Relaxed structures: ScInS2

Biaxial strain was applied to ScInS2 in the (10-10) plane. Positive strain is tensile. Indices refer to the conventional cell of the ordered crystal (P63/mmc). The atoms and the rest of the lattice relaxed, so that the only stress is the imposed one.

ScInS2 (P63/mmc), relaxed in PBEsol (GPAW):
{"group": "P6_3/mmc", "cell": {"a": 3.668, "c": 14.667}, "sites": [["In", "2c", "1/3", "2/3", 0.25], ["S", "4f", "1/3", "2/3", 0.5989], ["Sc", "2a", 0, 0, 0]]}

ScInS2 (P63/mmc), relaxed in r2SCAN+rVV10+SOC (our DFT code):
{"group": "P6_3/mmc", "cell": {"a": 3.713, "c": 14.819}, "sites": [["In", "2c", "1/3", "2/3", 0.25], ["S", "4f", "1/3", "2/3", 0.5976], ["Sc", "2a", 0, 0, 0]]}

ScInS2 (P63/mmc), -1% biaxial strain in the (10-10) plane, relaxed in HSE06 (our DFT code):
{"group": "Cmcm", "cell": {"a": 3.7, "b": 6.513, "c": 14.792}, "sites": [["In", "4c", 0, 0.334, 0.75], ["S", "8f", 0, 0.3324, 0.0965], ["Sc", "4a", 0, 0, 0]]}

ScInS2 (P63/mmc), -1% biaxial strain in the (10-10) plane, relaxed in PBEsol (GPAW):
{"group": "Cmcm", "cell": {"a": 3.631, "b": 6.394, "c": 14.52}, "sites": [["In", "4c", 0, 0.3351, 0.75], ["S", "8f", 0, 0.3322, 0.0996], ["Sc", "4a", 0, 0, 0]]}

ScInS2 (P63/mmc), -1% biaxial strain in the (10-10) plane, relaxed in r2SCAN (our DFT code):
{"group": "Cmcm", "cell": {"a": 3.7, "b": 6.513, "c": 14.741}, "sites": [["In", "4c", 0, 0.3341, 0.75], ["S", "8f", 0, 0.3324, 0.0974], ["Sc", "4a", 0, 0, 0]]}

ScInS2 (P63/mmc), -1% biaxial strain in the (10-10) plane, relaxed in r2SCAN+rVV10+SOC (our DFT code):
{"group": "Cmcm", "cell": {"a": 3.676, "b": 6.471, "c": 14.67}, "sites": [["In", "4c", 0, 0.3343, 0.75], ["S", "8f", 0, 0.3323, 0.0983], ["Sc", "4a", 0, 0, 0]]}

ScInS2 (P63/mmc), -0.5% biaxial strain in the (10-10) plane, relaxed in HSE06 (our DFT code):
{"group": "Cmcm", "cell": {"a": 3.719, "b": 6.493, "c": 14.867}, "sites": [["In", "4c", 0, 0.3336, 0.75], ["S", "8f", 0, 0.3329, 0.0961], ["Sc", "4a", 0, 0, 0]]}

ScInS2 (P63/mmc), -0.5% biaxial strain in the (10-10) plane, relaxed in PBEsol (GPAW):
{"group": "Cmcm", "cell": {"a": 3.649, "b": 6.373, "c": 14.594}, "sites": [["In", "4c", 0, 0.3341, 0.75], ["S", "8f", 0, 0.3328, 0.0993], ["Sc", "4a", 0, 0, 0]]}

ScInS2 (P63/mmc), -0.5% biaxial strain in the (10-10) plane, relaxed in r2SCAN (our DFT code):
{"group": "Cmcm", "cell": {"a": 3.719, "b": 6.493, "c": 14.815}, "sites": [["In", "4c", 0, 0.3336, 0.75], ["S", "8f", 0, 0.3329, 0.097], ["Sc", "4a", 0, 0, 0]]}

ScInS2 (P63/mmc), -0.5% biaxial strain in the (10-10) plane, relaxed in r2SCAN+rVV10+SOC (our DFT code):
{"group": "Cmcm", "cell": {"a": 3.695, "b": 6.451, "c": 14.744}, "sites": [["In", "4c", 0, 0.3337, 0.75], ["S", "8f", 0, 0.3328, 0.0979], ["Sc", "4a", 0, 0, 0]]}

ScInS2 (P63/mmc), +0.5% biaxial strain in the (10-10) plane, relaxed in HSE06 (our DFT code):
{"group": "Cmcm", "cell": {"a": 3.756, "b": 6.455, "c": 15.016}, "sites": [["In", "4c", 0, 0.3335, 0.75], ["S", "8f", 0, 0.3338, 0.0955], ["Sc", "4a", 0, 0, 0]]}

ScInS2 (P63/mmc), +0.5% biaxial strain in the (10-10) plane, relaxed in PBEsol (GPAW):
{"group": "Cmcm", "cell": {"a": 3.686, "b": 6.333, "c": 14.74}, "sites": [["In", "4c", 0, 0.3327, 0.75], ["S", "8f", 0, 0.3339, 0.0986], ["Sc", "4a", 0, 0, 0]]}

ScInS2 (P63/mmc), +0.5% biaxial strain in the (10-10) plane, relaxed in r2SCAN (our DFT code):
{"group": "Cmcm", "cell": {"a": 3.757, "b": 6.455, "c": 14.964}, "sites": [["In", "4c", 0, 0.3337, 0.75], ["S", "8f", 0, 0.3338, 0.0964], ["Sc", "4a", 0, 0, 0]]}

ScInS2 (P63/mmc), +0.5% biaxial strain in the (10-10) plane, relaxed in r2SCAN+rVV10+SOC (our DFT code):
{"group": "Cmcm", "cell": {"a": 3.732, "b": 6.412, "c": 14.892}, "sites": [["In", "4c", 0, 0.3332, 0.75], ["S", "8f", 0, 0.3338, 0.0972], ["Sc", "4a", 0, 0, 0]]}

ScInS2 (P63/mmc), +1% biaxial strain in the (10-10) plane, relaxed in HSE06 (our DFT code):
{"group": "Cmcm", "cell": {"a": 3.775, "b": 6.437, "c": 15.091}, "sites": [["In", "4c", 0, 0.334, 0.75], ["S", "8f", 0, 0.3342, 0.0951], ["Sc", "4a", 0, 0, 0]]}

ScInS2 (P63/mmc), +1% biaxial strain in the (10-10) plane, relaxed in PBEsol (GPAW):
{"group": "Cmcm", "cell": {"a": 3.704, "b": 6.314, "c": 14.814}, "sites": [["In", "4c", 0, 0.3323, 0.75], ["S", "8f", 0, 0.3345, 0.0982], ["Sc", "4a", 0, 0, 0]]}

ScInS2 (P63/mmc), +1% biaxial strain in the (10-10) plane, relaxed in r2SCAN (our DFT code):
{"group": "Cmcm", "cell": {"a": 3.775, "b": 6.437, "c": 15.038}, "sites": [["In", "4c", 0, 0.3342, 0.75], ["S", "8f", 0, 0.3342, 0.096], ["Sc", "4a", 0, 0, 0]]}

ScInS2 (P63/mmc), +1% biaxial strain in the (10-10) plane, relaxed in r2SCAN+rVV10+SOC (our DFT code):
{"group": "Cmcm", "cell": {"a": 3.75, "b": 6.394, "c": 14.966}, "sites": [["In", "4c", 0, 0.3335, 0.75], ["S", "8f", 0, 0.3343, 0.0969], ["Sc", "4a", 0, 0, 0]]}

ScInS2 (P63/mmc), +1% biaxial strain in the (10-10) plane, other dimensions held, relaxed in HSE06 (our DFT code):
{"group": "Cmcm", "cell": {"a": 3.775, "b": 6.474, "c": 15.091}, "sites": [["In", "4c", 0, 0.3338, 0.75], ["S", "8f", 0, 0.3339, 0.0949], ["Sc", "4a", 0, 0, 0]]}

ScInS2 (P63/mmc), +1% biaxial strain in the (10-10) plane, other dimensions held, relaxed in PBEsol (GPAW):
{"group": "Cmcm", "cell": {"a": 3.704, "b": 6.353, "c": 14.814}, "sites": [["In", "4c", 0, 0.3328, 0.75], ["S", "8f", 0, 0.334, 0.098], ["Sc", "4a", 0, 0, 0]]}

ScInS2 (P63/mmc), +1% biaxial strain in the (10-10) plane, other dimensions held, relaxed in r2SCAN (our DFT code):
{"group": "Cmcm", "cell": {"a": 3.775, "b": 6.474, "c": 15.038}, "sites": [["In", "4c", 0, 0.3339, 0.75], ["S", "8f", 0, 0.3339, 0.0958], ["Sc", "4a", 0, 0, 0]]}

ScInS2 (P63/mmc), +1% biaxial strain in the (10-10) plane, other dimensions held, relaxed in r2SCAN+rVV10+SOC (our DFT code):
{"group": "Cmcm", "cell": {"a": 3.75, "b": 6.432, "c": 14.966}, "sites": [["In", "4c", 0, 0.3335, 0.75], ["S", "8f", 0, 0.3339, 0.0967], ["Sc", "4a", 0, 0, 0]]}
